Relaxed surfaces of HfZr3N4 (R-3m)

Miller indices refer to the conventional cell with roughly a = 3.2 Å, c = 31.9 Å. A slab's termination, or an adsorbate's site, needn't be the most stable one. Unless it was free, the lattice is the bulk crystal's, which may come from another functional.

A (01-18) slab with NH3 added as an adsorbate (H3Hf8N33Zr24), relaxed in RPBE with the first 32 atoms held:
68
Lattice="6.5133 0 0 0 13.0385 0 0 0 21.9665" pbc="T T F"
N 0 -0.001 6.228
N 3.257 -0.001 6.228
N 0 3.267 6.19
N 3.257 3.267 6.19
N 0 9.728 6.211
N 3.257 9.728 6.211
N 0 6.575 6.278
N 3.257 6.575 6.278
Zr 1.628 1.65 6.375
Zr 4.885 1.65 6.375
Zr 1.628 4.864 6.404
Zr 4.885 4.864 6.404
Hf 1.628 8.167 6.4
Hf 4.885 8.167 6.4
Zr 1.628 11.406 6.39
Zr 4.885 11.406 6.39
N 1.628 1.632 8.534
N 4.885 1.632 8.534
N 1.628 8.117 8.517
N 4.885 8.117 8.517
Zr 0 0.001 8.605
Zr 3.257 0.001 8.605
Zr 0 3.276 8.58
Zr 3.257 3.276 8.58
N 1.628 4.946 8.59
N 4.885 4.946 8.59
Hf 0 6.519 8.621
Hf 3.257 6.519 8.621
Zr 0 9.805 8.606
Zr 3.257 9.805 8.606
N 1.628 11.424 8.565
N 4.885 11.424 8.565
Hf 1.618 4.91 10.844
Hf 4.895 4.91 10.844
Zr 1.63 11.447 10.847
Zr 4.884 11.447 10.847
N 0 0.014 10.896
N 3.257 0.03 10.907
Zr 1.614 1.643 10.858
Zr 4.899 1.643 10.857
N 0 3.323 10.947
N 0 6.489 10.869
N 3.257 6.478 10.879
Zr 1.63 8.157 10.878
Zr 4.883 8.157 10.878
N 0 9.813 10.925
N 3.257 9.814 10.927
N 3.257 3.322 10.96
Zr 0 6.58 13.046
Zr 0 0.035 13.065
Zr 3.256 0.036 13.071
Hf 3.257 3.276 13.071
Zr 3.257 6.581 13.053
Zr 0 9.793 13.075
Zr 3.257 9.793 13.078
N 1.632 1.708 13.239
N 4.881 1.708 13.239
Hf 0 3.264 13.156
N 1.635 4.877 13.166
N 4.879 4.877 13.166
N 1.629 11.434 13.221
N 4.884 11.434 13.221
N 1.628 8.179 13.266
N 4.885 8.179 13.266
N 0.004 3.402 15.631
H 0.819 3.924 15.97
H 5.682 3.886 15.979
H 0.028 2.485 16.086

A (01-18) slab with NH3 added as an adsorbate (H3Hf8N33Zr24), relaxed in RPBE with the first 32 atoms held:
68
Lattice="6.5133 0 0 0 13.0385 0 0 0 21.9665" pbc="T T F"
N 0 -0.001 6.228
N 3.257 -0.001 6.228
N 0 3.267 6.19
N 3.257 3.267 6.19
N 0 9.728 6.211
N 3.257 9.728 6.211
N 0 6.575 6.278
N 3.257 6.575 6.278
Zr 1.628 1.65 6.375
Zr 4.885 1.65 6.375
Zr 1.628 4.864 6.404
Zr 4.885 4.864 6.404
Hf 1.628 8.167 6.4
Hf 4.885 8.167 6.4
Zr 1.628 11.406 6.39
Zr 4.885 11.406 6.39
N 1.628 1.632 8.534
N 4.885 1.632 8.534
N 1.628 8.117 8.517
N 4.885 8.117 8.517
Zr 0 0.001 8.605
Zr 3.257 0.001 8.605
Zr 0 3.276 8.58
Zr 3.257 3.276 8.58
N 1.628 4.946 8.59
N 4.885 4.946 8.59
Hf 0 6.519 8.621
Hf 3.257 6.519 8.621
Zr 0 9.805 8.606
Zr 3.257 9.805 8.606
N 1.628 11.424 8.565
N 4.885 11.424 8.565
Zr 1.63 1.632 10.848
Zr 4.883 1.632 10.848
Hf 1.621 4.934 10.844
Hf 4.892 4.934 10.844
Zr 1.629 11.445 10.847
Zr 4.884 11.445 10.847
N 0 0.016 10.896
N 3.256 0.016 10.894
N 0 6.49 10.876
N 3.256 6.49 10.874
Zr 1.62 8.148 10.887
Zr 4.893 8.148 10.887
N 0 9.812 10.931
N 3.256 9.804 10.934
N 0 3.324 10.952
N 3.256 3.33 10.96
Zr 0 0.041 13.064
Zr 3.257 0.041 13.065
Hf 0 3.268 13.062
Hf 3.257 3.273 13.068
Zr 0 6.581 13.14
Zr 3.256 6.58 13.055
Zr 0 9.799 13.079
Zr 3.257 9.797 13.08
N 1.628 1.713 13.241
N 4.886 1.713 13.241
N 1.632 4.864 13.171
N 4.882 4.864 13.172
N 1.628 11.442 13.222
N 4.886 11.442 13.222
N 1.634 8.186 13.265
N 4.88 8.186 13.265
N 6.512 6.391 15.656
H 0.819 5.871 15.984
H 5.69 5.872 15.979
H 6.511 7.288 16.151
